Relaxed structures from a DFT study of these cases:
- an O vacancy with added H near the interface of amorphous Al2O3 on bixbyite In2O3(001)
- an O vacancy near the interface of amorphous Al2O3 on bixbyite In2O3(001)

They can include metastable forms and reference structures, such as a clean host or a free molecule. Learned potentials proposed many of the starting structures, and made any amorphous part.

A periodic cell (Al44HIn48O137, charge +2, net moment 1 μB), relaxed in r2SCAN:
230
Lattice="10.1571 0 0 0 10.1571 0 0 0 26.5713" pbc="T T T"
O 6.508 4.045 0.114
O 1.982 4.544 0.268
O 3.89 9.486 0.344
In 2.696 7.779 0.928
In 0.096 4.986 1.045
In 0.229 9.839 1.044
In 7.892 2.708 1.09
In 7.606 7.766 1.123
In 5.308 0.584 1.227
In 2.718 2.801 1.214
In 5.354 5.444 1.237
O 9.328 1.249 2.079
O 1.211 6.447 2.131
O 6.315 9.105 2.134
O 4.216 4.047 2.224
O 4.017 6.812 2.34
O 1.734 9.177 2.414
O 3.681 1.346 2.543
O 8.759 4.145 2.465
O 6.8 6.349 2.518
O 9.084 8.667 2.46
O 6.522 1.752 2.612
O 1.397 3.64 2.676
In 7.836 0.128 3.289
In 2.667 5.258 3.282
In 9.987 2.682 3.637
In 0.498 7.774 3.623
In 4.933 2.679 3.733
In 5.529 7.766 3.655
In 2.68 0.161 3.971
In 7.807 5.229 4.028
O 1.354 1.706 4.803
O 6.455 3.677 4.816
O 9.13 6.815 4.788
O 4.031 8.732 4.81
O 8.745 1.274 4.851
O 3.672 4.148 4.896
O 1.753 6.362 4.876
O 6.811 9.203 4.852
O 9.219 4.032 5.249
O 6.338 6.442 5.236
O 1.278 9.113 5.222
O 4.112 1.338 5.289
In 0.143 0.505 6.165
In 2.686 2.727 6.168
In 7.79 2.693 6.194
In 5.238 4.886 6.198
In 0.177 5.59 6.179
In 2.685 7.779 6.203
In 7.785 7.784 6.169
In 5.259 9.973 6.194
O 6.359 1.35 7.197
O 1.283 4.069 7.194
O 4.113 6.416 7.176
O 9.209 9.129 7.176
O 1.695 1.315 7.522
O 6.803 4.115 7.548
O 8.76 6.368 7.545
O 9.112 1.732 7.635
O 6.451 8.739 7.619
O 4.026 3.646 7.684
O 1.375 6.825 7.651
O 3.698 9.183 7.683
In 7.782 0.162 8.395
In 2.7 5.237 8.416
In 0.491 2.734 8.709
In 5.584 2.691 8.736
In 4.945 7.702 8.666
In 9.994 7.796 8.709
In 2.602 0.222 9.01
In 7.798 5.226 9.045
O 4.003 1.608 9.91
O 9.129 3.67 9.858
O 6.464 6.811 9.866
O 1.433 8.79 9.878
O 8.777 9.2 9.941
O 6.813 1.282 9.964
O 1.743 4.127 9.979
O 3.663 6.416 9.96
O 1.239 1.382 10.32
O 6.374 4.046 10.301
O 9.274 6.422 10.297
O 4.508 8.944 10.681
H 5.036 8.342 11.234
In 2.671 2.674 11.332
In 7.817 2.723 11.273
In 0.154 4.848 11.292
In 5.261 5.573 11.288
In 2.591 7.737 11.314
In 7.878 7.696 11.257
In 0.141 10.025 11.311
In 5.235 0.688 11.368
O 4.147 4.006 12.172
O 9.209 1.4 12.384
O 1.202 6.412 12.363
O 8.72 4.163 12.625
O 6.743 6.509 12.633
O 9.068 8.79 12.644
O 6.468 1.793 12.686
O 1.347 3.636 12.736
O 4.011 6.868 12.686
O 1.673 9.176 12.651
O 3.633 1.301 12.842
In 2.701 5.238 13.397
In 7.734 0.162 13.473
In 4.902 2.72 13.933
In 9.991 2.757 13.945
In 0.401 7.727 13.854
In 5.357 7.597 14.149
In 7.849 5.312 14.168
In 2.527 0.074 14.299
O 6.929 8.885 14.749
O 3.786 4.235 14.815
O 8.885 6.994 14.859
O 1.033 1.429 15.081
O 6.704 3.532 15.099
O 4.107 9.023 15.053
O 8.656 1.097 15.21
O 5.794 1.189 15.207
O 2.159 6.322 15.233
O 9.318 4.182 15.328
O 6.076 6.047 15.288
O 1.083 8.943 15.43
Al 7.231 1.968 15.815
Al 7.974 8.095 15.932
Al 4.736 0.139 16.127
Al 10.132 0.176 16.113
O 3.317 1.185 16.223
Al 6.053 4.666 16.333
Al 3.053 4.904 16.307
O 1.574 3.876 16.389
Al 1.894 2.107 16.745
Al 0.025 4.762 16.743
Al 1.688 7.266 16.71
O 9.108 9.066 16.91
O 4.615 4.045 17.123
O 0.106 6.496 17.177
O 7.031 7.584 17.316
O 7.494 4.847 17.408
O 0.621 1.079 17.539
O 7.286 2.052 17.562
O 2.854 6.099 17.642
O 5.575 9.881 17.579
O 1.457 8.498 18.014
O 9.768 3.919 18.328
Al 7.595 6.319 18.389
Al 9.857 8.149 18.369
O 2.433 2.789 18.456
Al 8.011 3.431 18.463
Al 4.158 3.186 18.592
Al 5.844 8.279 18.587
Al 6.496 0.801 18.733
O 4.128 7.992 18.962
Al 0.753 0.715 19.291
O 4.988 1.784 19.366
Al 1.095 3.596 19.383
Al 3.357 6.217 19.418
O 6.203 6.582 19.373
O 8.898 6.96 19.434
Al 2.591 8.719 19.36
O 6.821 9.391 19.594
O 9.735 9.543 19.601
O 6.913 3.904 19.722
O 4.285 4.561 19.665
O 2.451 0.273 19.758
O 7.708 1.45 20.017
O 0.302 2.2 20.185
O 1.885 4.888 20.265
O 2.097 7.326 20.297
Al 5.95 5.32 20.599
Al 8.235 9.84 20.665
Al 3.941 1.01 20.783
Al 6.509 2.571 20.933
O 4.301 6.279 21.204
Al 8.579 6.791 21.256
Al 3.711 4.244 21.44
O 3.114 2.485 21.508
Al 9.301 2.279 21.606
O 5.554 1.228 21.731
O 7.319 5.686 21.724
Al 1.669 6.176 21.651
O 5.465 3.952 21.797
O 7.909 8.378 21.795
O 3.747 9.505 21.765
O 9.181 0.543 22.015
O 10.061 6.123 22.003
O 7.786 2.961 22.102
Al 4.008 7.731 22.198
O 0.18 3.404 22.527
O 2.523 4.687 22.71
Al 1.858 2.864 22.833
O 1.504 0.982 22.937
O 2.416 7.364 22.86
Al 6.953 4.245 23.088
Al 2.945 0.002 23.201
Al 6.96 8.301 23.344
Al 0.021 0.079 23.398
Al 9.966 4.97 23.412
Al 5.747 1.192 23.48
O 5.235 7.752 23.49
O 0.126 8.575 23.949
O 6.92 10.029 23.976
O 4.122 0.931 24.117
O 6.184 2.739 24.159
O 8.443 4.676 24.172
O 6.136 5.404 24.165
O 7.965 7.379 24.435
Al 1.77 7.717 24.537
O 1.701 3.151 24.613
O 0.871 5.885 24.566
O 2.505 9.365 24.659
O 9.514 1.063 24.777
Al 4.85 6.381 24.886
Al 2.353 4.881 25.146
O 4.135 4.607 25.324
Al 7.502 5.799 25.262
Al 7.945 0.361 25.367
O 3.153 6.83 25.445
Al 9.464 7.779 25.389
Al 0.492 2.257 25.567
Al 5.292 3.287 25.569
Al 3.247 0.486 25.744
O 6.039 6.756 26.289
O 0.891 8.085 26.328
O 8.626 9.156 26.304
O 4.244 2.022 26.429
O 1.613 1.18 26.532
O 6.964 1.182 26.512
O 9.617 3.238 26.55
O 8.807 6.348 26.542

A periodic cell (Al44HIn48O137, charge +3), relaxed in r2SCAN:
230
Lattice="10.1571 0 0 0 10.1571 0 0 0 26.5713" pbc="T T T"
O 6.505 4.025 0.127
O 1.988 4.543 0.272
O 3.883 9.475 0.346
In 2.693 7.765 0.91
In 0.088 4.989 1.003
In 0.226 9.825 1.025
In 7.894 2.699 1.081
In 7.589 7.756 1.098
In 5.304 0.575 1.216
In 2.716 2.787 1.199
In 5.333 5.424 1.214
O 9.331 1.235 2.078
O 1.198 6.425 2.127
O 6.306 9.096 2.121
O 4.21 4.037 2.246
O 4.001 6.794 2.332
O 1.721 9.159 2.413
O 8.776 4.134 2.455
O 6.785 6.336 2.502
O 9.068 8.652 2.451
O 3.677 1.327 2.55
O 6.519 1.739 2.614
O 1.42 3.602 2.687
In 7.832 0.118 3.259
In 2.655 5.236 3.262
In 9.995 2.667 3.615
In 0.481 7.757 3.595
In 5.51 7.76 3.615
In 4.925 2.653 3.725
In 2.658 0.145 3.959
In 7.815 5.228 3.988
O 8.738 1.262 4.842
O 1.34 1.687 4.826
O 6.459 3.674 4.789
O 9.126 6.801 4.783
O 4.016 8.71 4.802
O 6.802 9.205 4.829
O 3.663 4.113 4.941
O 1.736 6.318 4.864
O 9.224 4.025 5.236
O 6.326 6.457 5.212
O 1.254 9.088 5.22
O 4.093 1.323 5.303
In 0.105 0.481 6.146
In 5.247 4.892 6.123
In 7.779 7.79 6.126
In 2.671 2.694 6.192
In 7.809 2.696 6.155
In 0.164 5.574 6.177
In 2.657 7.729 6.159
In 5.254 9.964 6.15
O 6.369 1.364 7.156
O 1.268 4.042 7.222
O 4.07 6.313 7.153
O 9.166 9.129 7.18
O 1.65 1.27 7.539
O 6.797 4.174 7.495
O 8.716 6.356 7.528
O 1.334 6.82 7.649
O 6.417 8.745 7.581
O 9.081 1.736 7.669
O 3.678 9.104 7.651
O 3.927 3.506 7.869
In 7.722 0.17 8.389
In 2.647 5.231 8.445
In 5.681 2.784 8.649
In 4.951 7.62 8.56
In 0.477 2.726 8.744
In 9.876 7.761 8.715
In 2.388 10.123 8.909
In 7.771 5.262 9.067
O 6.404 6.838 9.837
O 6.496 1.293 9.936
O 9.088 3.657 9.876
O 3.629 6.532 9.918
O 1.231 8.685 9.905
O 8.672 9.273 9.95
O 1.682 4.158 10.036
O 1.392 1.365 10.32
O 6.349 4.083 10.273
O 9.159 6.449 10.325
O 3.675 9.75 10.63
In 7.756 2.761 11.302
In 0.064 4.906 11.342
In 5.228 5.63 11.289
In 2.55 7.718 11.328
In 7.73 7.793 11.309
In 0.093 10.02 11.323
H 3.046 10.038 11.335
In 2.537 2.758 11.483
In 5.302 0.595 11.555
O 4.093 4.04 12.118
O 9.169 1.397 12.332
O 6.291 9.119 12.252
O 1.163 6.449 12.388
O 6.763 6.377 12.609
O 1.728 9.266 12.589
O 6.478 1.88 12.72
O 8.694 4.144 12.654
O 3.989 6.882 12.659
O 9.111 8.77 12.651
O 3.629 1.373 12.782
O 1.272 3.72 12.813
In 2.687 5.316 13.445
In 7.726 0.106 13.5
In 4.918 2.773 13.949
In 0.367 7.743 13.891
In 9.928 2.754 13.982
In 5.481 7.728 13.985
In 7.819 5.321 14.195
In 2.51 0.089 14.335
O 3.738 4.222 14.803
O 8.864 6.994 14.885
O 6.962 8.948 14.903
O 4.144 9.073 14.947
O 1.036 1.475 15.079
O 6.677 3.58 15.116
O 5.787 1.226 15.188
O 8.657 1.152 15.196
O 6.031 6.112 15.261
O 2.152 6.345 15.273
O 9.284 4.187 15.356
O 1.033 9.022 15.374
Al 7.218 2.008 15.811
Al 7.987 8.086 15.998
Al 4.762 0.129 16.096
Al 10.112 0.204 16.121
O 3.319 1.173 16.21
Al 6.048 4.75 16.342
Al 3.056 4.886 16.328
O 1.562 3.884 16.401
Al 1.902 2.113 16.748
Al 0.003 4.749 16.767
Al 1.695 7.19 16.797
O 9.124 9.079 16.943
O 4.617 4.066 17.113
O 0.092 6.482 17.203
O 7.49 4.857 17.425
O 7.05 7.566 17.368
O 0.628 1.089 17.542
O 7.278 2.055 17.556
O 5.569 9.876 17.572
O 2.85 6.059 17.685
O 1.465 8.488 18.011
O 9.763 3.912 18.351
Al 7.603 6.306 18.442
Al 9.857 8.16 18.395
O 2.446 2.798 18.455
Al 8.004 3.421 18.475
Al 4.173 3.197 18.592
Al 5.849 8.276 18.598
Al 6.493 0.801 18.724
O 4.13 7.981 18.965
Al 0.76 0.72 19.297
O 4.994 1.789 19.365
Al 1.105 3.593 19.397
Al 3.385 6.218 19.447
O 6.204 6.586 19.413
Al 2.596 8.714 19.366
O 8.913 6.962 19.465
O 6.818 9.4 19.598
O 9.747 9.549 19.616
O 6.914 3.913 19.733
O 4.295 4.56 19.676
O 2.459 0.27 19.754
O 7.714 1.461 20.003
O 0.316 2.198 20.199
O 1.9 4.864 20.309
O 2.096 7.316 20.297
Al 5.951 5.315 20.624
Al 8.233 9.845 20.667
Al 3.945 1.009 20.78
Al 6.511 2.568 20.933
O 4.297 6.274 21.22
Al 8.582 6.791 21.279
O 3.115 2.475 21.518
Al 3.704 4.236 21.451
Al 9.307 2.279 21.613
O 5.558 1.221 21.727
O 7.322 5.682 21.747
Al 1.669 6.172 21.659
O 5.463 3.944 21.809
O 7.907 8.38 21.8
O 3.747 9.498 21.766
O 9.174 0.543 22.019
O 10.063 6.117 22.019
O 7.788 2.957 22.104
Al 4.006 7.728 22.207
O 0.185 3.396 22.546
Al 1.864 2.853 22.846
O 2.54 4.675 22.753
O 1.5 0.973 22.942
O 2.413 7.356 22.863
Al 6.953 4.234 23.092
Al 2.942 10.154 23.198
Al 6.956 8.297 23.342
Al 0.017 0.069 23.394
Al 9.964 4.961 23.42
Al 5.744 1.183 23.476
O 5.233 7.743 23.498
O 0.126 8.565 23.948
O 6.913 10.021 23.978
O 4.12 0.924 24.118
O 6.187 2.725 24.165
O 8.442 4.664 24.18
O 6.128 5.387 24.174
O 7.961 7.372 24.432
Al 1.768 7.708 24.532
O 1.713 3.131 24.63
O 0.865 5.875 24.581
O 2.504 9.355 24.657
O 9.512 1.048 24.781
Al 4.85 6.38 24.883
Al 2.359 4.868 25.137
Al 7.501 5.794 25.252
Al 7.941 0.351 25.362
O 4.143 4.605 25.367
O 3.152 6.824 25.442
Al 9.462 7.768 25.378
Al 0.492 2.239 25.563
Al 5.297 3.276 25.57
Al 3.244 0.471 25.738
O 6.039 6.751 26.29
O 0.886 8.076 26.33
O 8.623 9.144 26.299
O 4.245 2.009 26.434
O 1.611 1.164 26.538
O 6.969 1.166 26.52
O 9.622 3.221 26.549
O 8.803 6.339 26.536

A periodic cell (Al44HIn48O137, charge +1), relaxed in r2SCAN:
230
Lattice="10.1571 0 0 0 10.1571 0 0 0 26.5713" pbc="T T T"
O 6.492 4.03 0.113
O 1.965 4.525 0.249
O 3.876 9.471 0.335
In 2.681 7.763 0.922
In 0.083 4.966 1.04
In 0.213 9.827 1.039
In 7.876 2.693 1.088
In 7.591 7.752 1.118
In 5.291 0.569 1.222
In 2.701 2.788 1.206
In 5.337 5.431 1.231
O 9.312 1.235 2.073
O 1.198 6.431 2.117
O 6.298 9.09 2.123
O 4.198 4.032 2.213
O 4 6.795 2.331
O 1.718 9.16 2.4
O 3.66 1.331 2.531
O 8.742 4.131 2.458
O 6.783 6.335 2.51
O 9.068 8.654 2.451
O 6.503 1.737 2.603
O 1.373 3.624 2.662
In 7.819 0.116 3.288
In 2.65 5.237 3.28
In 9.967 2.669 3.642
In 0.477 7.753 3.613
In 4.912 2.66 3.728
In 5.509 7.751 3.653
In 2.659 0.145 3.964
In 7.785 5.212 4.025
O 8.724 1.264 4.846
O 1.335 1.689 4.8
O 6.441 3.655 4.806
O 9.109 6.796 4.773
O 4.007 8.718 4.796
O 6.787 9.187 4.833
O 3.65 4.117 4.884
O 1.722 6.336 4.858
O 9.194 4.018 5.241
O 6.315 6.422 5.228
O 1.25 9.097 5.2
O 4.09 1.318 5.273
In 0.122 0.487 6.169
In 2.666 2.698 6.178
In 7.772 2.686 6.215
In 5.224 4.845 6.19
In 0.148 5.569 6.186
In 2.648 7.755 6.181
In 7.77 7.773 6.153
In 5.242 9.971 6.19
O 4.071 6.371 7.118
O 6.338 1.349 7.192
O 1.255 4.036 7.186
O 9.177 9.111 7.158
O 1.697 1.262 7.529
O 8.714 6.341 7.527
O 9.117 1.724 7.628
O 6.768 4.101 7.564
O 1.327 6.813 7.627
O 6.429 8.735 7.586
O 3.985 3.626 7.683
O 3.687 9.123 7.664
In 7.762 0.17 8.387
In 2.661 5.239 8.402
In 4.95 7.626 8.576
In 0.503 2.707 8.736
In 9.903 7.758 8.73
In 5.537 2.709 8.79
In 2.521 0.072 9.011
In 7.777 5.229 9.076
O 6.419 6.839 9.831
O 6.795 1.313 9.945
O 9.136 3.661 9.855
O 3.654 6.483 9.903
O 1.28 8.7 9.878
O 8.715 9.226 9.928
O 1.737 4.152 9.977
O 1.326 1.354 10.318
O 6.385 4.088 10.315
O 9.181 6.433 10.324
O 3.701 9.542 10.749
In 2.744 2.712 11.325
In 7.821 2.753 11.296
In 0.135 4.871 11.299
In 5.265 5.63 11.296
In 2.554 7.68 11.302
In 7.735 7.814 11.286
In 0.107 10.013 11.309
In 5.312 0.693 11.389
H 3.143 9.925 11.466
O 4.167 4.061 12.184
O 6.287 9.187 12.195
O 9.205 1.391 12.367
O 1.186 6.41 12.382
O 8.766 4.15 12.647
O 6.797 6.408 12.611
O 9.104 8.779 12.648
O 1.691 9.208 12.642
O 6.491 1.891 12.704
O 1.377 3.637 12.718
O 4.003 6.875 12.659
O 3.643 1.33 12.858
In 2.722 5.261 13.412
In 7.701 0.139 13.458
In 0.387 7.754 13.845
In 4.932 2.76 13.922
In 10.012 2.75 13.932
In 5.495 7.757 13.935
In 7.862 5.324 14.166
In 2.553 0.074 14.317
O 3.789 4.238 14.831
O 8.901 6.997 14.886
O 6.973 8.96 14.877
O 4.159 9.047 15.001
O 1.063 1.433 15.091
O 6.717 3.586 15.111
O 8.684 1.136 15.205
O 5.81 1.24 15.216
O 6.08 6.143 15.245
O 2.141 6.311 15.248
O 9.344 4.184 15.334
O 1.101 8.934 15.446
Al 7.258 2.011 15.801
Al 7.991 8.091 15.968
Al 4.781 0.137 16.102
Al 10.133 0.193 16.113
O 3.344 1.169 16.261
Al 6.044 4.761 16.291
Al 3.059 4.932 16.309
O 1.595 3.883 16.421
Al 1.921 2.105 16.743
Al 0.048 4.782 16.738
Al 1.688 7.302 16.694
O 9.133 9.075 16.934
O 4.638 4.102 17.127
O 0.12 6.515 17.202
O 7.486 4.881 17.402
O 7.056 7.597 17.361
O 0.634 1.091 17.542
O 7.312 2.064 17.561
O 2.861 6.13 17.648
O 5.584 9.893 17.588
O 1.471 8.516 18.025
O 9.773 3.941 18.331
Al 8.011 3.467 18.433
Al 7.598 6.325 18.416
Al 9.872 8.142 18.373
O 2.46 2.789 18.469
Al 4.182 3.206 18.571
Al 5.856 8.296 18.589
Al 6.52 0.812 18.721
O 4.144 8.005 18.987
Al 0.761 0.71 19.283
O 5.018 1.813 19.376
Al 1.105 3.592 19.372
Al 3.385 6.236 19.408
O 6.207 6.593 19.403
Al 2.6 8.723 19.365
O 8.909 6.958 19.455
O 6.826 9.405 19.603
O 9.749 9.538 19.616
O 6.93 3.913 19.722
O 4.292 4.572 19.662
O 2.463 0.277 19.765
O 7.725 1.451 20.032
O 0.31 2.195 20.178
O 1.893 4.865 20.29
O 2.104 7.32 20.294
Al 5.947 5.315 20.602
Al 8.241 9.836 20.665
Al 3.942 1.018 20.772
Al 6.497 2.567 20.916
O 4.295 6.272 21.216
Al 8.574 6.785 21.261
Al 3.691 4.248 21.429
O 3.109 2.481 21.512
Al 9.276 2.271 21.573
Al 1.665 6.171 21.643
O 5.547 1.222 21.728
O 7.314 5.68 21.738
O 5.453 3.946 21.791
O 7.906 8.372 21.799
O 3.745 9.497 21.766
O 9.174 0.54 22.018
O 10.057 6.117 22.004
O 7.769 2.953 22.102
Al 3.998 7.726 22.197
O 0.162 3.392 22.513
O 2.519 4.678 22.73
Al 1.842 2.855 22.82
O 1.497 0.973 22.934
O 2.405 7.357 22.858
Al 6.941 4.236 23.082
Al 2.939 10.154 23.193
Al 6.95 8.291 23.339
Al 0.013 0.073 23.393
Al 9.956 4.955 23.402
Al 5.74 1.185 23.473
O 5.225 7.743 23.492
O 0.114 8.568 23.945
O 6.909 10.019 23.973
O 4.117 0.919 24.115
O 6.173 2.729 24.159
O 8.434 4.665 24.169
O 6.123 5.391 24.165
O 7.953 7.368 24.432
Al 1.758 7.709 24.53
O 1.681 3.135 24.603
O 0.854 5.876 24.562
O 2.493 9.357 24.65
O 9.503 1.049 24.777
Al 4.838 6.37 24.881
Al 2.339 4.865 25.123
O 4.122 4.597 25.323
Al 7.492 5.787 25.256
Al 7.934 0.348 25.363
O 3.142 6.822 25.438
Al 9.453 7.765 25.382
Al 0.478 2.245 25.562
Al 5.279 3.276 25.566
Al 3.235 0.474 25.737
O 6.026 6.744 26.285
O 0.879 8.075 26.319
O 8.614 9.142 26.298
O 4.231 2.009 26.423
O 1.6 1.168 26.525
O 6.951 1.167 26.507
O 9.599 3.222 26.544
O 8.794 6.335 26.537

A periodic cell (Al44HIn48O137, charge +3), relaxed in r2SCAN:
230
Lattice="10.1571 0 0 0 10.1571 0 0 0 26.5713" pbc="T T T"
O 6.498 4.029 0.139
O 1.994 4.548 0.278
O 3.89 9.489 0.352
In 2.703 7.777 0.903
In 0.092 5.011 0.986
In 0.229 9.834 1.023
In 7.9 2.708 1.071
In 7.591 7.77 1.095
In 5.314 0.591 1.212
In 2.719 2.799 1.215
In 5.337 5.436 1.222
O 9.331 1.245 2.072
O 1.204 6.434 2.131
O 6.314 9.113 2.126
O 4.214 4.057 2.272
O 4.01 6.816 2.343
O 8.79 4.151 2.444
O 1.732 9.168 2.411
O 6.791 6.353 2.505
O 9.075 8.664 2.453
O 3.691 1.339 2.559
O 6.529 1.754 2.613
O 1.442 3.611 2.725
In 7.84 0.13 3.267
In 2.661 5.263 3.269
In 9.978 2.679 3.605
In 0.495 7.774 3.595
In 5.524 7.788 3.621
In 4.943 2.66 3.73
In 2.677 0.142 3.954
In 7.842 5.25 3.975
O 8.734 1.278 4.845
O 1.323 1.672 4.784
O 6.481 3.697 4.775
O 9.141 6.82 4.781
O 4.033 8.722 4.835
O 6.807 9.227 4.845
O 1.756 6.341 4.881
O 3.698 4.136 4.985
O 9.216 4.033 5.245
O 6.358 6.495 5.208
O 1.272 9.104 5.221
O 4.093 1.345 5.315
In 2.605 2.721 6.096
In 5.308 4.944 6.094
In 7.809 7.814 6.142
In 0.122 0.494 6.152
In 7.783 2.697 6.172
In 0.159 5.591 6.173
In 2.663 7.766 6.187
In 5.261 9.979 6.189
O 6.369 1.35 7.201
O 1.297 4.082 7.204
O 4.074 6.274 7.184
O 9.21 9.127 7.186
O 1.7 1.329 7.526
O 6.687 4.128 7.537
O 8.726 6.352 7.535
O 9.102 1.743 7.621
O 1.328 6.863 7.644
O 6.449 8.741 7.598
O 3.698 9.114 7.715
O 3.848 3.436 8.03
In 7.796 0.156 8.408
In 2.588 5.336 8.481
H 3.314 2.862 8.601
In 4.982 7.606 8.565
In 0.455 2.737 8.726
In 5.705 2.639 8.802
In 9.931 7.776 8.758
In 2.53 0.155 9.001
In 7.767 5.242 9.067
O 6.416 6.801 9.839
O 4.005 1.428 9.933
O 9.098 3.678 9.851
O 3.638 6.578 9.945
O 1.419 8.751 9.913
O 8.768 9.203 9.943
O 6.839 1.265 9.991
O 1.73 4.128 9.992
O 1.215 1.371 10.31
O 6.365 4.05 10.304
O 9.198 6.436 10.325
In 7.814 2.733 11.324
In 0.101 4.855 11.325
In 5.237 5.593 11.312
In 7.73 7.784 11.305
In 2.637 2.624 11.397
In 2.519 7.692 11.398
In 0.108 10.014 11.352
In 5.255 0.665 11.457
O 4.096 4.01 12.128
O 6.177 9.128 12.137
O 9.17 1.373 12.389
O 1.154 6.394 12.396
O 6.765 6.382 12.61
O 1.687 9.19 12.648
O 6.451 1.868 12.698
O 1.312 3.619 12.739
O 8.727 4.138 12.651
O 3.978 6.846 12.671
O 9.072 8.769 12.657
O 3.63 1.291 12.846
In 2.676 5.222 13.424
In 7.663 0.125 13.477
In 0.354 7.722 13.89
In 4.91 2.725 13.961
In 9.967 2.725 13.979
In 5.453 7.699 13.988
In 7.828 5.296 14.19
In 2.535 0.054 14.338
O 3.753 4.197 14.812
O 6.958 8.911 14.845
O 8.863 6.971 14.887
O 4.143 9.028 15.001
O 1.048 1.421 15.086
O 6.688 3.553 15.118
O 8.664 1.119 15.203
O 5.816 1.188 15.194
O 6.04 6.089 15.249
O 2.142 6.304 15.245
O 9.309 4.169 15.344
O 1.073 8.944 15.426
Al 7.24 1.986 15.819
Al 7.978 8.078 15.978
Al 4.769 0.116 16.11
Al 10.124 0.178 16.123
O 3.339 1.169 16.221
Al 6.046 4.729 16.329
Al 3.052 4.893 16.317
O 1.573 3.864 16.398
Al 1.69 7.24 16.735
Al 1.913 2.096 16.752
Al 0.024 4.752 16.755
O 9.118 9.062 16.933
O 4.617 4.067 17.117
O 0.104 6.488 17.19
O 7.489 4.856 17.414
O 7.038 7.566 17.353
O 0.633 1.075 17.544
O 7.291 2.052 17.566
O 5.582 9.876 17.583
O 2.851 6.087 17.657
O 1.465 8.491 18.017
O 9.771 3.917 18.342
Al 7.599 6.307 18.426
Al 9.864 8.144 18.385
O 2.45 2.789 18.461
Al 8.011 3.433 18.465
Al 4.175 3.195 18.589
Al 5.853 8.278 18.599
Al 6.503 0.8 18.733
O 4.135 7.985 18.971
Al 0.76 0.711 19.298
O 5.002 1.793 19.371
Al 1.107 3.589 19.391
Al 3.383 6.223 19.423
O 6.21 6.587 19.41
Al 2.597 8.713 19.362
O 8.911 6.952 19.455
O 6.823 9.395 19.604
O 9.746 9.539 19.614
O 6.924 3.912 19.733
O 4.296 4.565 19.668
O 2.461 0.268 19.762
O 7.718 1.454 20.021
O 0.314 2.195 20.196
O 1.901 4.861 20.306
O 2.102 7.315 20.297
Al 5.952 5.315 20.616
Al 8.24 9.84 20.667
Al 3.944 1.012 20.78
Al 6.51 2.569 20.932
O 4.298 6.271 21.22
Al 8.582 6.787 21.269
Al 3.701 4.245 21.443
O 3.115 2.48 21.518
Al 9.3 2.277 21.605
O 5.554 1.225 21.733
O 7.321 5.683 21.748
Al 1.671 6.173 21.652
O 5.462 3.947 21.805
O 7.913 8.376 21.801
O 3.752 9.5 21.774
O 9.181 0.541 22.022
O 10.065 6.119 22.017
O 7.785 2.956 22.109
Al 4.007 7.728 22.2
O 0.182 3.392 22.546
Al 1.864 2.856 22.84
O 2.537 4.678 22.753
O 1.508 0.976 22.949
O 2.416 7.357 22.865
Al 6.952 4.242 23.087
Al 2.951 0 23.205
Al 6.957 8.302 23.336
Al 0.025 0.074 23.393
Al 9.968 4.962 23.415
Al 5.746 1.192 23.477
O 5.233 7.745 23.498
O 0.132 8.569 23.951
O 6.915 10.026 23.977
O 4.125 0.929 24.129
O 6.188 2.732 24.17
O 8.444 4.673 24.18
O 6.13 5.391 24.179
O 7.961 7.383 24.435
Al 1.772 7.713 24.53
O 1.717 3.135 24.63
O 0.866 5.876 24.587
O 2.506 9.361 24.666
O 9.519 1.051 24.785
Al 4.851 6.39 24.882
Al 2.359 4.866 25.134
Al 7.505 5.805 25.245
Al 7.945 0.357 25.357
O 4.142 4.617 25.368
Al 9.465 7.777 25.377
O 3.155 6.837 25.45
Al 0.497 2.244 25.562
Al 5.295 3.288 25.569
Al 3.247 0.483 25.742
O 6.04 6.76 26.294
O 0.886 8.081 26.337
O 8.625 9.152 26.3
O 4.245 2.025 26.443
O 1.614 1.174 26.547
O 6.975 1.172 26.518
O 9.63 3.233 26.547
O 8.803 6.348 26.535
